Relaxed structures: I41/amd Zr9S2(110) on Fm-3m Au(110)

1 cell of Zr9S2(110) on 12 of Au(110), with [1-11] along [2-2-1]; the film is strained by +5.0% and +2.9% in the plane and −3.2% along its normal. The learned potential PET-MAD placed the film on the substrate, for up to three pairs of terminations. DFT then relaxed up to 6 Å on each side of the interface, with the rest of the substrate held and the rest of the film rigid, and the same atoms of each slab alone.

The interface (96 Au, 16 S and 72 Zr atoms), relaxed in r2SCAN+rVV10:
184
Lattice="11.6294 4.1116 0 0 12.3348 0 0 0 38.4" pbc="T T F"
Au 1.46 2.052 7.245
Au 4.367 2.052 7.245
Au 1.46 6.164 7.245
Au 4.367 6.164 7.245
Au 7.274 6.164 7.245
Au 10.182 6.164 7.245
Au 1.46 10.275 7.245
Au 4.367 10.275 7.245
Au 7.274 10.275 7.245
Au 10.182 10.275 7.245
Au 7.274 14.387 7.245
Au 10.182 14.387 7.245
Au 0.004 4.108 8.504
Au 2.912 4.108 8.504
Au 5.819 4.108 8.504
Au 8.727 4.108 8.504
Au 0.004 8.219 8.504
Au 2.912 8.22 8.504
Au 5.819 8.22 8.504
Au 8.727 8.22 8.504
Au 0.004 12.331 8.504
Au 2.912 12.331 8.504
Au 5.819 12.331 8.504
Au 8.727 12.331 8.504
Au 1.458 2.054 10.088
Au 4.365 2.054 10.088
Au 1.458 6.166 10.088
Au 4.365 6.166 10.088
Au 7.272 6.166 10.088
Au 10.18 6.166 10.088
Au 1.458 10.278 10.088
Au 4.365 10.278 10.088
Au 7.272 10.278 10.088
Au 10.18 10.278 10.088
Au 7.272 14.389 10.088
Au 10.18 14.389 10.088
Au 0.002 0.001 11.502
Au 0.002 4.112 11.502
Au 2.909 4.112 11.502
Au 5.816 4.112 11.502
Au 8.724 4.112 11.502
Au 0.002 8.224 11.502
Au 2.909 8.224 11.502
Au 5.816 8.224 11.502
Au 8.724 8.224 11.502
Au 2.909 12.336 11.502
Au 5.816 12.336 11.502
Au 8.724 12.336 11.502
Au 10.151 6.15 12.909
Au 1.477 6.23 12.941
Au 7.245 10.219 12.939
Au 10.178 10.28 12.88
Au 10.2 14.409 12.907
Au 1.541 2.04 12.958
Au 4.362 6.249 12.991
Au 7.244 6.187 13.013
Au 4.359 10.199 12.989
Au 1.473 10.259 13.014
Au 7.183 14.405 12.958
Au 4.363 2.057 13.104
Au 0.019 4.061 14.242
Au 8.708 12.38 14.244
Au 0.116 0.073 14.346
Au 8.6 4.039 14.346
Au 2.945 4.202 14.416
Au 8.673 8.169 14.426
Au 0.045 8.275 14.436
Au 5.777 12.243 14.416
Au 5.736 4.274 14.478
Au 2.983 12.175 14.473
Au 5.855 8.155 14.595
Au 2.863 8.29 14.591
Au 10.177 10.264 15.648
Au 9.914 6.071 15.688
Au 10.421 14.486 15.684
Au 1.988 2.033 15.787
Au 1.36 6.167 15.795
Au 7.367 10.277 15.791
Au 6.73 14.411 15.786
Au 4.331 6.313 15.994
Au 4.381 10.138 15.984
Au 0.089 3.751 16.91
Au 8.624 12.687 16.912
Au 0.102 0.213 17.149
Au 8.611 3.889 17.152
Au 1.157 9.856 17.247
Au 7.56 6.577 17.276
Au 4.359 2.05 17.408
Au 5.826 4.354 17.388
Au 2.885 12.085 17.385
Au 2.713 4.72 17.811
Au 9.111 8.911 17.819
Au 11.22 11.648 17.798
Au 6.007 11.714 17.811
Au 6.307 8.946 18.025
Au 2.375 7.482 18.066
Zr 10.121 6.093 18.518
Zr 10.228 14.455 18.515
Zr 1.749 2.208 18.713
Zr 5.095 6.66 18.742
Zr 3.608 9.773 18.732
Zr 6.968 14.226 18.714
Zr 11.436 9.076 19.343
Zr 8.919 11.475 19.35
Zr 7.601 4.679 19.799
Zr 1.115 11.753 19.796
Zr 4.358 3.744 19.88
Zr 4.36 12.686 19.877
Zr 0.329 8.37 20.439
S 10.174 4.103 20.539
Zr 2.592 6.242 20.511
Zr 8.406 8.071 20.456
Zr 6.126 10.18 20.487
S 1.68 3.797 20.935
S 7.035 12.629 20.933
S 4.36 8.216 21.129
Zr 11.137 6.457 21.284
Zr 9.211 14.084 21.284
Zr 2.617 1.433 21.863
Zr 6.102 2.66 21.862
Zr 5.561 5.907 21.939
Zr 3.156 10.523 21.936
Zr 0.028 5.552 22.264
Zr 8.684 10.877 22.27
Zr 8.685 4.731 22.733
Zr 0.036 11.7 22.733
Zr 3.171 4.361 23.062
Zr 5.548 12.064 23.058
Zr 2.673 7.631 23.195
Zr 6.051 8.803 23.188
Zr 9.055 7.953 23.624
Zr 11.297 12.588 23.62
S 4.363 2.051 23.874
Zr 0.08 2.17 24.175
S 7.02 6.322 24.168
S 1.701 10.109 24.169
Zr 8.638 14.258 24.175
S 10.178 10.269 24.446
Zr 6.188 3.835 24.637
Zr 2.541 12.594 24.64
Zr 4.359 6.371 25.178
Zr 4.359 10.056 25.181
Zr 1.115 5.806 25.317
Zr 7.601 10.617 25.318
Zr 9.041 5.281 25.644
Zr 11.309 15.26 25.646
Zr 3.226 3.222 26.036
Zr 5.504 13.204 26.031
Zr 6.922 7.847 26.337
Zr 1.792 8.578 26.336
Zr 10.154 8.431 26.479
Zr 10.193 12.107 26.477
Zr 8.386 14.609 27.05
Zr 0.339 1.821 27.05
S 4.362 8.218 27.201
S 1.207 4.288 27.492
S 7.521 12.142 27.492
Zr 5.908 4.102 27.566
Zr 2.814 12.331 27.571
S 10.177 4.103 27.814
Zr 3.293 5.867 28.025
Zr 5.43 10.566 28.028
Zr 0.321 6.783 28.543
Zr 8.399 9.643 28.544
Zr 8.914 6.393 28.608
Zr 11.436 14.143 28.607
Zr 2.703 2.685 29.099
Zr 6 13.737 29.088
Zr 5.811 7.468 29.348
Zr 2.91 8.967 29.349
Zr 11.247 8.04 29.558
Zr 9.098 12.501 29.559
Zr 0.331 0.639 29.689
Zr 8.384 3.456 29.684
Zr 5.253 4.373 30.315
Zr 3.451 12.063 30.33
S 10.176 10.272 30.585
Zr 2.771 6.414 30.714
Zr 5.96 10.023 30.716
S 7.385 5.818 30.826
S 1.325 10.606 30.827
S 4.363 2.047 31.034
Zr 0.356 8.223 31.131
Zr 8.364 8.195 31.128

The strained slab of I41/amd Zr9S2(110) alone (16 S and 72 Zr atoms), relaxed in r2SCAN+rVV10:
88
Lattice="11.6294 4.1116 0 0 12.3348 0 0 0 25.6" pbc="T T F"
Zr 10.166 5.916 6.603
Zr 10.187 14.62 6.605
Zr 1.648 2.235 6.734
Zr 7.075 14.188 6.734
Zr 5.681 7.243 7.112
Zr 3.044 9.185 7.112
Zr 11.344 8.801 7.243
Zr 9.009 11.734 7.248
Zr 4.32 3.754 7.741
Zr 4.402 12.671 7.742
Zr 7.644 4.553 7.8
Zr 1.078 11.872 7.801
Zr 2.672 6.294 8.128
Zr 6.051 10.132 8.13
S 10.176 4.101 8.532
Zr 8.502 7.982 8.53
Zr 0.224 8.447 8.53
S 1.736 3.868 8.744
S 6.987 12.558 8.745
S 4.361 8.213 9.065
Zr 11.236 6.441 9.254
Zr 9.117 14.097 9.255
Zr 2.704 1.479 9.685
Zr 6.019 2.612 9.684
Zr 5.509 5.848 9.865
Zr 3.213 10.578 9.866
Zr 0.051 5.564 10.084
Zr 8.67 10.862 10.089
Zr 8.694 4.732 10.632
Zr 0.029 11.695 10.632
Zr 3.107 4.368 10.908
Zr 5.613 12.058 10.908
Zr 2.618 7.619 10.95
Zr 6.102 8.806 10.952
Zr 9.07 7.95 11.538
Zr 11.281 12.588 11.538
S 4.364 2.049 11.743
Zr 0.08 2.168 12.043
S 7.02 6.321 12.036
S 1.701 10.108 12.037
Zr 8.639 14.256 12.044
S 10.178 10.268 12.314
Zr 6.188 3.834 12.505
Zr 2.542 12.593 12.508
Zr 4.359 6.369 13.047
Zr 4.36 10.055 13.05
Zr 1.116 5.804 13.185
Zr 7.601 10.616 13.186
Zr 9.042 5.279 13.513
Zr 11.309 15.258 13.514
Zr 3.226 3.221 13.904
Zr 5.504 13.203 13.899
Zr 6.923 7.845 14.205
Zr 1.792 8.577 14.204
Zr 10.154 8.43 14.347
Zr 10.194 12.105 14.345
Zr 0.339 1.82 14.918
Zr 8.387 14.607 14.918
S 4.362 8.216 15.07
Zr 5.909 4.101 15.434
S 1.207 4.287 15.361
S 7.521 12.14 15.36
Zr 2.814 12.33 15.439
S 10.178 4.101 15.682
Zr 3.293 5.865 15.893
Zr 5.43 10.565 15.897
Zr 0.321 6.782 16.411
Zr 8.399 9.642 16.412
Zr 8.914 6.392 16.476
Zr 11.436 14.142 16.475
Zr 2.703 2.683 16.968
Zr 6 13.735 16.956
Zr 5.811 7.466 17.216
Zr 2.91 8.965 17.217
Zr 11.247 8.038 17.427
Zr 9.099 12.499 17.427
Zr 0.332 0.637 17.557
Zr 8.385 3.455 17.552
Zr 5.253 4.371 18.183
Zr 3.451 12.061 18.198
S 10.176 10.27 18.453
Zr 2.771 6.413 18.582
Zr 5.96 10.021 18.584
S 7.386 5.816 18.694
S 1.325 10.605 18.695
S 4.363 2.045 18.902
Zr 0.357 8.222 18.999
Zr 8.364 8.194 18.997

The interface (96 Au, 16 S and 72 Zr atoms), relaxed in r2SCAN+rVV10:
184
Lattice="11.6294 4.1116 0 0 12.3348 0 0 0 38.4" pbc="T T F"
Au 1.46 2.052 7.1
Au 4.367 2.052 7.1
Au 1.46 6.164 7.1
Au 4.367 6.164 7.1
Au 7.274 6.164 7.1
Au 10.182 6.164 7.1
Au 1.46 10.275 7.1
Au 4.367 10.275 7.1
Au 7.274 10.275 7.1
Au 10.182 10.275 7.1
Au 7.274 14.387 7.1
Au 10.182 14.387 7.1
Au 0.004 4.108 8.359
Au 2.912 4.108 8.359
Au 5.819 4.108 8.359
Au 8.727 4.108 8.359
Au 0.004 8.219 8.359
Au 2.912 8.22 8.359
Au 5.819 8.22 8.359
Au 8.727 8.22 8.359
Au 0.004 12.331 8.359
Au 2.912 12.331 8.359
Au 5.819 12.331 8.359
Au 8.727 12.331 8.359
Au 1.458 2.054 9.943
Au 4.365 2.054 9.943
Au 1.458 6.166 9.943
Au 4.365 6.166 9.943
Au 7.272 6.166 9.943
Au 10.18 6.166 9.943
Au 1.458 10.278 9.943
Au 4.365 10.278 9.943
Au 7.272 10.278 9.943
Au 10.18 10.278 9.943
Au 7.272 14.389 9.943
Au 10.18 14.389 9.943
Au 0.002 0.001 11.357
Au 0.002 4.112 11.357
Au 2.909 4.112 11.357
Au 5.816 4.112 11.357
Au 8.724 4.112 11.357
Au 0.002 8.224 11.357
Au 2.909 8.224 11.357
Au 5.816 8.224 11.357
Au 8.724 8.224 11.357
Au 2.909 12.336 11.357
Au 5.816 12.336 11.357
Au 8.724 12.336 11.357
Au 10.19 6.19 12.737
Au 1.483 10.253 12.703
Au 1.465 6.132 12.821
Au 4.356 6.119 12.84
Au 7.252 6.155 12.764
Au 7.242 10.28 12.816
Au 10.174 10.298 12.846
Au 7.241 14.396 12.825
Au 1.483 2.099 12.862
Au 4.37 2.108 12.875
Au 4.359 10.275 12.889
Au 10.185 14.359 12.858
Au 0.086 12.312 14.143
Au 8.757 4.035 14.17
Au 5.798 8.202 14.249
Au 8.749 8.278 14.236
Au 8.705 12.342 14.239
Au 11.606 12.353 14.244
Au 0.002 4.142 14.29
Au 2.988 8.086 14.283
Au 5.848 12.345 14.299
Au 3.008 12.482 14.272
Au 2.818 4.031 14.415
Au 5.698 4.144 14.357
Au 1.722 10.259 15.395
Au 10.35 6.11 15.488
Au 7.343 6.168 15.545
Au 1.336 6.134 15.734
Au 7.069 14.447 15.702
Au 7.237 10.172 15.809
Au 4.128 5.992 15.934
Au 10.121 10.411 15.921
Au 4.413 10.591 15.95
Au 4.161 2.254 16.12
Au 1.487 1.146 16.433
Au 10.989 15.219 16.534
Au 8.646 4.136 16.924
Au 9.171 12.95 16.909
Au 5.879 7.91 17.098
Au 8.958 8.086 17.123
Au 0.349 8.422 17.073
Au 0.168 3.826 17.227
Au 3.135 8.356 17.3
Au 5.883 4.387 17.366
Au 6.374 12.355 17.454
Zr 10.718 5.379 18.136
Zr 1.717 10.926 18.083
Au 2.392 5.316 18.233
Au 3.781 12.711 18.171
Zr 8.383 10.594 18.419
Zr 7.582 6.202 18.638
Zr 5.026 10.063 18.662
Au 11.291 10.37 18.689
Zr 7.66 14.632 18.68
Zr 4.168 3.07 18.911
Zr 1.555 2.177 19.056
Zr 10.564 13.943 19.181
Zr 4.571 6.791 19.51
Zr 1.694 8.214 19.697
Zr 9.907 8.116 19.869
S 7.075 8.884 19.992
S 0.316 12.198 19.954
S 8.488 12.291 20.273
Zr 5.853 12.921 20.438
Zr 6.359 3.976 20.76
Zr 9.389 4.402 20.828
S 3.948 4.702 20.907
Zr 1.435 5.002 20.935
Zr 2.881 12.005 20.897
Zr 10.763 11.378 21.25
Zr 7.285 6.893 21.618
Zr 4.89 9.239 21.562
Zr 0.332 1.803 21.899
Zr 0.362 10.388 21.896
Zr 3.51 2.439 21.992
Zr 8.704 14.073 21.987
Zr 7.813 10.355 22.144
Zr 2.124 7.92 22.588
Zr 10.219 8.395 22.681
S 6.139 14.415 22.731
Zr 4.601 6.065 22.889
S 9.377 5.918 23.029
S 2.967 10.441 23.019
S 0.364 6.135 23.316
Zr 5.158 12.015 23.371
Zr 7.285 4.379 23.608
Zr 2.067 12.934 23.998
Zr 10.283 15.818 23.998
Zr 1.576 3.85 24.148
Zr 10.772 12.573 24.153
Zr 7.696 7.585 24.485
Zr 4.648 8.835 24.487
Zr 4.646 2.665 24.868
Zr 7.7 13.761 24.871
Zr 10.769 6.405 25.2
Zr 1.572 10.017 25.202
Zr 2.067 6.77 25.356
Zr 10.285 9.653 25.359
Zr 5.075 5.87 25.866
Zr 7.275 10.554 25.862
S 0.358 12.327 26.135
S 3.041 4.239 26.29
S 9.307 12.191 26.294
Zr 7.716 4.215 26.436
Zr 4.626 12.21 26.432
S 6.177 8.215 26.642
Zr 2.231 1.737 26.906
Zr 10.119 14.685 26.909
Zr 0.372 4.262 27.365
Zr 0.344 8.051 27.364
Zr 8.749 7.79 27.48
Zr 3.599 8.635 27.485
Zr 5.056 3.27 27.829
Zr 7.286 13.147 27.83
Zr 10.922 5.384 28.269
Zr 1.423 11.035 28.27
Zr 2.945 5.818 28.439
Zr 9.398 10.605 28.438
Zr 6.144 6.386 28.724
Zr 6.195 10.039 28.726
S 0.363 6.158 29.24
Zr 8.12 3.634 29.272
Zr 4.222 12.782 29.273
Zr 1.967 2.691 29.694
S 8.815 6.254 29.718
S 3.529 10.168 29.728
Zr 10.368 13.723 29.688
S 6.171 14.377 29.967
Zr 10.753 8.088 30.098
Zr 1.599 8.338 30.106
Zr 4.551 4.221 30.53
Zr 7.784 12.199 30.535
Zr 4.293 7.553 30.572
Zr 8.054 8.864 30.573
Zr 1.837 5.461 31.261
Zr 10.517 10.964 31.255

The strained slab of I41/amd Zr9S2(110) alone (16 S and 72 Zr atoms), relaxed in r2SCAN+rVV10:
88
Lattice="11.6294 4.1116 0 0 12.3348 0 0 0 26.88" pbc="T T F"
Zr 10.558 4.891 6.903
Zr 1.747 11.467 6.908
Zr 7.783 5.913 7.644
Zr 4.532 10.454 7.644
Zr 4.304 13.796 7.591
Zr 8.007 14.909 7.59
Zr 1.581 2.165 7.946
Zr 10.728 14.203 7.948
S 6.157 8.185 8.114
Zr 10.379 7.616 8.372
Zr 1.939 8.752 8.374
S 3.541 3.953 8.455
S 8.77 12.415 8.455
Zr 4.265 6.56 8.859
Zr 8.048 9.809 8.859
S 0.34 12.297 8.911
Zr 6.156 3.811 9.456
Zr 6.154 12.557 9.456
Zr 9.389 4.359 9.714
Zr 2.922 12.008 9.714
Zr 1.399 4.86 9.831
Zr 10.91 11.507 9.833
Zr 7.237 6.987 10.298
Zr 5.074 9.381 10.299
Zr 0.322 1.848 10.746
Zr 3.569 2.418 10.67
Zr 0.36 10.409 10.745
Zr 8.742 13.95 10.671
Zr 2.191 7.88 11.196
Zr 10.119 8.488 11.195
S 6.155 14.352 11.5
Zr 4.596 5.979 11.728
Zr 7.717 10.39 11.727
S 9.305 5.987 11.797
S 3.005 10.381 11.798
S 0.34 6.128 11.986
Zr 7.247 4.334 12.304
Zr 5.066 12.034 12.303
Zr 2.048 12.908 12.756
Zr 10.264 15.792 12.756
Zr 1.558 3.824 12.906
Zr 10.754 12.546 12.911
Zr 7.678 7.559 13.243
Zr 4.63 8.808 13.245
Zr 4.628 2.639 13.626
Zr 7.682 13.735 13.629
Zr 10.751 6.378 13.959
Zr 1.554 9.991 13.96
Zr 2.049 6.744 14.114
Zr 10.267 9.627 14.117
Zr 5.057 5.843 14.624
Zr 7.257 10.528 14.62
S 0.34 12.301 14.893
S 3.023 4.213 15.048
S 9.289 12.165 15.052
Zr 7.698 4.189 15.195
Zr 4.607 12.183 15.191
S 6.159 8.189 15.4
Zr 2.213 1.711 15.664
Zr 10.101 14.659 15.668
Zr 0.354 4.236 16.123
Zr 0.326 8.025 16.122
Zr 8.73 7.763 16.238
Zr 3.581 8.609 16.243
Zr 5.038 3.244 16.588
Zr 7.268 13.121 16.588
Zr 10.903 5.358 17.027
Zr 1.405 11.009 17.028
Zr 2.927 5.792 17.197
Zr 9.38 10.579 17.196
Zr 6.125 6.36 17.482
Zr 6.177 10.013 17.484
Zr 8.101 3.608 18.03
S 0.345 6.131 17.998
Zr 4.204 12.756 18.031
Zr 10.35 13.696 18.447
Zr 1.949 2.665 18.453
S 8.797 6.228 18.477
S 3.511 10.141 18.486
S 6.152 14.35 18.725
Zr 10.735 8.061 18.856
Zr 1.581 8.312 18.864
Zr 4.533 4.194 19.288
Zr 4.274 7.527 19.331
Zr 8.036 8.837 19.331
Zr 7.766 12.172 19.293
Zr 1.818 5.434 20.019
Zr 10.499 10.937 20.013

The interface (96 Au, 16 S and 72 Zr atoms), relaxed in r2SCAN+rVV10:
184
Lattice="11.6294 4.1116 0 0 12.3348 0 0 0 38.4" pbc="T T F"
Au 1.46 2.052 7.253
Au 4.367 2.052 7.253
Au 1.46 6.164 7.253
Au 4.367 6.164 7.253
Au 7.274 6.164 7.253
Au 10.182 6.164 7.253
Au 1.46 10.275 7.253
Au 4.367 10.275 7.253
Au 7.274 10.275 7.253
Au 10.182 10.275 7.253
Au 7.274 14.387 7.253
Au 10.182 14.387 7.253
Au 0.004 4.108 8.512
Au 2.912 4.108 8.512
Au 5.819 4.108 8.512
Au 8.727 4.108 8.512
Au 0.004 8.219 8.512
Au 2.912 8.22 8.512
Au 5.819 8.22 8.512
Au 8.727 8.22 8.512
Au 0.004 12.331 8.512
Au 2.912 12.331 8.512
Au 5.819 12.331 8.512
Au 8.727 12.331 8.512
Au 1.458 2.054 10.096
Au 4.365 2.054 10.096
Au 1.458 6.166 10.096
Au 4.365 6.166 10.096
Au 7.272 6.166 10.096
Au 10.18 6.166 10.096
Au 1.458 10.278 10.096
Au 4.365 10.278 10.096
Au 7.272 10.278 10.096
Au 10.18 10.278 10.096
Au 7.272 14.389 10.096
Au 10.18 14.389 10.096
Au 0.002 0.001 11.51
Au 0.002 4.112 11.51
Au 2.909 4.112 11.51
Au 5.816 4.112 11.51
Au 8.724 4.112 11.51
Au 0.002 8.224 11.51
Au 2.909 8.224 11.51
Au 5.816 8.224 11.51
Au 8.724 8.224 11.51
Au 2.909 12.336 11.51
Au 5.816 12.336 11.51
Au 8.724 12.336 11.51
Au 1.462 2.06 12.891
Au 4.428 2.062 12.941
Au 1.412 6.128 12.949
Au 10.165 6.176 12.949
Au 4.324 10.289 12.939
Au 4.371 6.165 12.968
Au 7.224 6.202 12.983
Au 10.08 10.203 12.984
Au 7.252 10.278 13.024
Au 7.408 14.419 13.047
Au 1.411 10.217 13.062
Au 10.217 14.284 13.087
Au 3.002 4.011 14.325
Au 5.884 4.09 14.334
Au 2.829 8.095 14.337
Au 0.075 12.35 14.342
Au 2.945 12.371 14.306
Au 5.864 12.494 14.322
Au 0.021 4.09 14.371
Au 8.686 4.305 14.438
Au 5.765 8.316 14.421
Au 8.641 8.1 14.453
Au 11.431 11.959 14.564
Au 8.637 12.229 14.595
Au 1.565 1.998 15.688
Au 1.808 5.97 15.843
Au 4.724 6.126 15.814
Au 3.84 10.19 15.767
Au 10.224 6.158 15.886
Au 10.185 14.922 15.947
Au 1.113 9.586 16.1
Au 10.021 9.873 16.081
Au 6.559 10.582 16.123
Au 7.306 2.682 16.298
Au 4.475 13.008 16.645
Au 4.495 3.428 16.659
Au 7.183 7.946 16.812
Au 0.424 4.008 17.221
Au 1.889 11.975 17.169
Au 9.777 12.543 17.157
Au 3.163 7.983 17.43
Au 7.989 5.238 17.488
Au 6.957 12.885 17.946
Zr 0.426 7.071 17.959
Zr 8.317 10.452 18.234
Au 2.556 2.267 18.28
Au 10.895 4.949 18.336
Zr 9.523 7.513 18.303
Zr 4.553 10.617 18.37
Zr 2.986 5.118 18.465
Au 5.429 6.353 18.462
Au 0.013 10.128 18.592
Zr 9.041 14.99 18.62
Zr 5.993 3.621 18.998
Au 6.528 8.81 19.399
S 10.647 9.724 19.495
Zr 1.464 12.38 19.875
S 4.322 12.554 19.926
Zr 0.591 3.41 20.087
Zr 3.707 7.916 20.248
S 2.722 10.161 20.152
Zr 9.895 12.114 20.209
S 8.152 3.972 20.55
Zr 7.031 6.366 20.704
Zr 6.692 12.909 20.694
Zr 3.692 2.364 20.833
Zr 10.053 5.687 21.099
Zr 1.065 6.198 21.186
Zr 9.221 8.881 21.316
Zr 0.645 9.364 21.278
Zr 4.109 5.276 21.69
Zr 6.406 9.839 21.895
S 11.252 15.854 22.064
Zr 6.424 3.397 22.247
Zr 3.773 11.441 22.18
S 1.99 3.747 22.324
S 8.424 11.602 22.335
Zr 9.159 14.283 22.417
S 5.253 7.525 22.566
Zr 1.362 1.186 22.78
Zr 11.073 7.83 23.322
Zr 10.976 11.547 23.341
Zr 2.655 7.917 23.463
Zr 7.816 7.284 23.554
Zr 4.118 2.648 23.787
Zr 6.313 12.526 23.789
Zr 9.94 4.711 24.172
Zr 0.496 10.468 24.169
Zr 1.981 5.152 24.502
Zr 8.453 10.02 24.504
Zr 5.205 5.779 24.661
Zr 5.227 9.404 24.657
Zr 7.058 3.242 25.164
Zr 3.375 11.941 25.168
S 11.036 9.65 25.363
Zr 0.947 1.539 25.664
S 7.892 5.714 25.658
S 2.549 9.467 25.657
Zr 9.491 13.638 25.664
S 5.217 13.76 25.935
Zr 9.955 7.335 26.129
Zr 0.481 7.853 26.126
Zr 3.449 6.977 26.718
Zr 6.987 8.198 26.714
Zr 4.014 3.743 26.773
Zr 6.417 11.432 26.777
Zr 9.532 4.163 27.12
Zr 0.902 11.013 27.115
Zr 0.948 4.926 27.579
Zr 9.476 10.263 27.554
Zr 6.385 5.237 27.861
Zr 4.049 9.933 27.86
Zr 3.506 13.163 27.969
Zr 6.942 14.343 27.964
Zr 0.462 1.728 28.47
Zr 9.979 13.456 28.468
S 5.221 7.59 28.584
S 2.619 3.245 28.962
S 7.823 11.93 28.96
Zr 9.47 7.526 29.229
Zr 1.014 7.687 29.225
S 11.033 15.815 29.204
Zr 3.571 5.683 29.481
Zr 6.867 9.496 29.484
Zr 5.235 3.144 29.956
Zr 8.506 3.848 29.952
Zr 1.929 11.322 29.952
Zr 5.214 12.028 29.952
Zr 9.789 10.979 30.42
Zr 0.673 4.17 30.456
Zr 6.417 6.577 30.583
Zr 4.026 8.6 30.587
Zr 2.575 1.625 30.987
Zr 7.868 13.542 30.984
Zr 11.229 5.336 31.088
Zr 10.856 13.948 31.078

The strained slab of I41/amd Zr9S2(110) alone (16 S and 72 Zr atoms), relaxed in r2SCAN+rVV10:
88
Lattice="11.6294 4.1116 0 0 12.3348 0 0 0 25.6" pbc="T T F"
Zr 1.121 7.54 6.629
Zr 9.236 7.471 6.628
S 5.177 13.675 6.76
S 8.27 5.113 6.955
Zr 3.862 5.76 6.958
Zr 6.492 9.255 6.959
S 2.084 9.9 6.953
S 10.991 9.563 7.154
Zr 6.048 3.711 7.367
Zr 4.306 11.304 7.365
Zr 1.2 12.198 8.105
Zr 9.155 15.15 8.107
Zr 0.467 3.209 8.198
Zr 9.887 11.805 8.2
Zr 6.671 6.762 8.399
Zr 3.685 8.252 8.399
Zr 3.586 1.964 8.702
Zr 6.766 13.049 8.704
Zr 9.777 5.745 9.124
Zr 0.578 9.268 9.123
Zr 1.122 6.08 9.21
Zr 9.231 8.932 9.207
Zr 4.11 5.183 9.713
Zr 6.243 9.831 9.712
S 10.992 15.73 9.915
Zr 6.779 3.473 10.203
S 2.025 3.599 10.237
S 8.328 11.414 10.24
Zr 3.577 11.541 10.204
S 5.177 7.506 10.538
Zr 1.143 1.121 10.706
Zr 9.212 13.892 10.706
Zr 10.993 7.774 11.247
Zr 10.99 11.352 11.248
Zr 7.74 7.152 11.415
Zr 2.616 7.861 11.415
Zr 4.079 2.566 11.701
Zr 6.273 12.444 11.703
Zr 9.901 4.629 12.087
Zr 0.457 10.386 12.084
Zr 1.942 5.07 12.416
Zr 8.413 9.938 12.418
Zr 5.165 5.697 12.575
Zr 5.187 9.322 12.572
Zr 7.018 3.159 13.078
Zr 3.335 11.859 13.082
S 10.997 9.568 13.278
Zr 0.907 1.457 13.578
S 7.852 5.632 13.572
S 2.509 9.385 13.571
Zr 9.451 13.556 13.579
S 5.178 13.678 13.849
Zr 9.915 7.253 14.044
Zr 0.442 7.771 14.04
Zr 3.409 6.895 14.632
Zr 6.947 8.116 14.628
Zr 3.974 3.661 14.687
Zr 6.378 11.35 14.691
Zr 9.492 4.081 15.034
Zr 0.863 10.931 15.03
Zr 0.908 4.844 15.493
Zr 9.436 10.181 15.469
Zr 6.345 5.155 15.775
Zr 4.01 9.851 15.774
Zr 3.466 13.081 15.883
Zr 6.902 14.261 15.878
Zr 0.422 1.646 16.384
Zr 9.94 13.374 16.383
S 5.182 7.508 16.498
S 2.579 3.163 16.877
S 7.784 11.848 16.874
Zr 9.43 7.444 17.143
Zr 0.975 7.605 17.139
S 10.993 15.733 17.118
Zr 3.532 5.601 17.395
Zr 6.827 9.413 17.399
Zr 5.196 3.062 17.87
Zr 8.466 3.765 17.866
Zr 1.889 11.24 17.866
Zr 5.175 11.946 17.866
Zr 9.75 10.897 18.334
Zr 0.633 4.088 18.371
Zr 6.377 6.495 18.497
Zr 3.986 8.518 18.501
Zr 2.535 1.543 18.901
Zr 7.829 13.46 18.898
Zr 11.189 5.253 19.002
Zr 10.817 13.866 18.992
